Relaxed structures: Fm-3m RbBr(100) on R-3c IrF3(10-11)

2 cells of RbBr(100) on 2 of IrF3(10-11), with [011] along [1-210]; the film is strained by +0.8% and −2.1% in the plane and +0.4% along its normal. The learned potential PET-MAD placed the film on the substrate, for up to three pairs of terminations. DFT then relaxed up to 6 Å on each side of the interface, with the rest of the substrate held and the rest of the film rigid, and the same atoms of each slab alone.

The interface (12 Br, 54 F, 18 Ir and 12 Rb atoms), relaxed in r2SCAN+rVV10:
96
Lattice="4.8882 0 0 0 9.4981 0 0 0 51.2" pbc="T T F"
F 1.586 3.015 6.518
F 3.879 5.101 7.387
F 1.505 0.589 7.517
Ir 0.393 2.334 7.763
F 3.298 7.978 7.986
F 1.369 5.312 8.381
F 4.075 1.026 8.72
Ir 4.777 4.269 8.777
Ir 2.486 9.297 9.058
F 3.019 3.438 9.323
F 0.909 8.106 9.368
F 4.139 5.947 10.042
F 1.548 1.189 10.204
F 0.726 3.776 10.581
F 3.306 8.57 10.73
Ir 2.383 2.75 11.089
Ir 0.044 7.452 11.063
F 4.055 1.671 11.415
F 1.687 6.352 11.371
F 3.281 4.253 12.062
F 0.879 8.956 12.114
F 1.655 2.071 12.809
F 4.099 6.82 12.809
Ir 0 0.976 13.105
Ir 2.444 5.725 13.105
F 0.789 4.629 13.4
F 3.234 9.378 13.4
F 4.023 2.477 14.115
F 1.579 7.226 14.115
F 0.789 0.325 14.831
F 3.234 5.074 14.831
Ir 0 3.979 15.126
Ir 2.444 8.728 15.126
F 1.655 2.884 15.421
F 4.099 7.633 15.421
F 3.309 0.732 16.136
F 0.865 5.481 16.136
F 4.099 3.329 16.852
F 1.655 8.078 16.852
Ir 2.444 2.233 17.147
Ir 0 6.982 17.147
F 0.789 1.138 17.442
F 3.234 5.887 17.442
F 1.579 3.735 18.157
F 4.023 8.484 18.157
F 3.234 1.583 18.873
F 0.789 6.332 18.873
Ir 0 0.488 19.168
Ir 2.444 5.237 19.168
F 4.099 4.141 19.463
F 1.655 8.89 19.463
F 0.837 2.005 20.177
F 3.322 6.725 20.189
F 1.626 4.595 20.897
F 4.109 9.33 20.881
Ir 4.85 3.501 21.202
Ir 2.466 8.24 21.193
F 3.171 2.452 21.469
F 0.827 7.143 21.543
F 1.579 0.264 22.139
F 4.018 4.993 22.213
F 3.293 7.568 22.901
F 0.723 2.925 22.96
Ir 2.373 1.767 23.188
Ir 0.047 6.469 23.255
F 3.971 0.728 23.39
F 1.757 5.516 23.68
F 0.835 7.939 24.216
F 3.164 3.236 24.281
F 1.671 1.038 24.855
F 4.129 5.832 24.953
Ir 2.359 4.684 25.462
Rb 4.185 9.404 25.783
Br 1.993 6.746 26.863
Br 2.154 3.015 27.227
Rb 4.551 5.028 27.88
Br 4.529 9.404 30.849
Rb 2.087 2.258 30.858
Rb 2.085 7.087 30.889
Br 4.529 4.666 31.091
Br 2.087 2.292 34.356
Rb 4.531 4.666 34.356
Br 2.087 7.04 34.356
Rb 4.531 9.415 34.356
Rb 2.087 2.292 37.797
Br 4.531 4.666 37.797
Rb 2.087 7.04 37.797
Br 4.531 9.415 37.797
Br 2.082 2.292 41.237
Rb 4.542 4.675 41.244
Br 2.082 7.041 41.237
Rb 4.542 9.424 41.244
Rb 2.087 2.292 44.668
Br 4.53 4.665 44.667
Rb 2.087 7.041 44.668
Br 4.53 9.414 44.667

The strained slab of Fm-3m RbBr(100) alone (12 Br and 12 Rb atoms), relaxed in r2SCAN+rVV10:
24
Lattice="4.8882 0 0 0 9.4981 0 0 0 30.24" pbc="T T F"
Br 2.071 2.306 6.534
Rb 4.52 4.673 6.534
Br 2.078 7.052 6.537
Rb 4.522 9.423 6.53
Rb 2.084 2.284 9.956
Br 4.527 4.664 9.954
Rb 2.082 7.033 9.955
Br 4.522 9.407 9.955
Br 2.088 2.28 13.399
Rb 4.533 4.655 13.399
Br 2.088 7.029 13.399
Rb 4.533 9.404 13.399
Rb 2.088 2.28 16.839
Br 4.533 4.655 16.839
Rb 2.088 7.029 16.839
Br 4.533 9.404 16.839
Br 2.084 2.28 20.279
Rb 4.544 4.663 20.287
Br 2.084 7.029 20.279
Rb 4.544 9.412 20.287
Rb 2.089 2.28 23.71
Br 4.532 4.654 23.709
Rb 2.089 7.029 23.71
Br 4.532 9.403 23.709
